Relaxed structures from a DFT study of the aqueous cleavage of the Si-Si bond of Si(AsH2)(SiH3)(OH)-SiH3 (a cluster model of silicon with arsenic) by HF2⁻; 3 further explicit waters

They can include metastable forms and fragments. Learned potentials proposed many of the starting structures.

The reactants' complex (1 As, 2 F, 16 H, 4 O and 3 Si atoms, charge -1, singlet), relaxed in B3LYP-D4 in a continuum of water:
26
pbc="F F F"
O -0.555 0.311 -0.866
Si 0.488 1.357 -0.088
Si 2.039 2.062 -1.701
As 1.703 0.207 1.628
Si -0.679 3.166 0.852
F -2.463 -0.799 0.488
F -1.424 -2.155 2.037
O 0.824 -3.155 0.84
O -2.537 -2.65 -1.568
O 0.271 -2.226 -1.747
H -1.312 -0.073 -0.342
H 2.859 0.918 -2.183
H 2.948 3.076 -1.104
H 1.354 2.672 -2.872
H 0.719 0.566 2.738
H 2.584 1.425 1.891
H -1.437 3.95 -0.163
H -1.644 2.674 1.873
H 0.287 4.078 1.522
H -1.911 -1.524 1.337
H 0.012 -2.842 1.297
H 1.501 -2.514 1.116
H -2.646 -2.001 -0.842
H -1.57 -2.618 -1.738
H 0.51 -2.614 -0.873
H 0.079 -1.288 -1.532

The products' complex (1 As, 2 F, 16 H, 4 O and 3 Si atoms, charge -1, singlet), relaxed in B3LYP-D4 in a continuum of water:
26
pbc="F F F"
O -0.148 -1.447 0.716
Si 0.905 -0.871 -0.491
Si 2.544 -2.31 -1.373
As 0.624 1.398 -1.221
Si -3.264 -0.088 -1.434
F -0.216 -1.434 -1.729
F 1.961 -0.31 0.808
O -0.707 2.703 1.749
O 2.015 2.032 2.282
O -1.215 0.151 2.65
H -0.694 0.016 3.455
H 2.083 -3.731 -1.349
H 2.807 -1.984 -2.805
H 3.86 -2.271 -0.673
H 0.584 1.114 -2.716
H 2.103 1.756 -1.218
H -2.605 0.364 -2.682
H -3.331 -1.569 -1.399
H -4.649 0.452 -1.398
H -0.915 -1.905 0.341
H 1.104 2.371 2.144
H -0.6 2.591 0.787
H 2.025 1.199 1.77
H -2.524 0.413 -0.255
H -0.795 -0.436 1.973
H -0.954 1.799 2.068

An intermediate (1 As, 2 F, 16 H, 4 O and 3 Si atoms, charge -1, singlet), relaxed in B3LYP-D4 in a continuum of water:
26
pbc="F F F"
O -0.865 0.641 -1.144
Si -1.162 -0.26 0.283
Si 0.549 -1.537 1.272
As -0.21 1.806 1.523
Si -3.218 -0.079 1.398
F -1.712 -1.626 -0.743
F 2.393 -1.15 -2.431
O 0.125 -2.781 -2.477
O 2.943 2.059 0.356
O 1.712 1.064 -1.855
H -1.181 0.185 -1.94
H 0.453 -3.014 1.082
H 1.88 -1.121 0.748
H 0.57 -1.283 2.741
H -0.737 1.545 2.93
H -1.31 2.809 1.186
H -4.244 -1.103 1.036
H -3.84 1.253 1.149
H -2.997 -0.192 2.867
H 2.115 -0.175 -2.161
H 0.905 -2.193 -2.435
H -0.528 -2.38 -1.87
H 2.115 2.154 0.882
H 3.266 2.966 0.238
H 0.767 0.985 -1.56
H 2.21 1.428 -1.076

An intermediate (1 As, 2 F, 16 H, 4 O and 3 Si atoms, charge -1, singlet), relaxed in B3LYP-D4 in a continuum of water:
26
pbc="F F F"
O -0.384 1.235 0.636
Si 0.608 1.649 -0.599
Si -0.571 1.988 -2.606
As 2.395 0.093 -0.673
Si -3.373 2.134 0.139
F -0.61 -2.848 0.375
F 1.314 3.088 -0.229
O 1.98 -3.734 0.607
O -0.237 -1.106 1.95
O 2.364 -1.7 2.435
H -1.409 1.526 0.523
H 0.407 2.223 -3.704
H -1.492 3.153 -2.546
H -1.351 0.765 -2.928
H 2.856 0.594 -2.039
H 1.493 -0.981 -1.27
H -3.63 3.62 -0.062
H -4.484 1.85 1.14
H -4.068 1.621 -1.114
H -0.471 -2.054 1.066
H 1.03 -3.541 0.455
H 1.999 -4.628 0.982
H -0.285 -0.225 1.49
H 0.718 -1.23 2.205
H 2.333 -2.467 1.812
H 2.869 -1.025 1.953
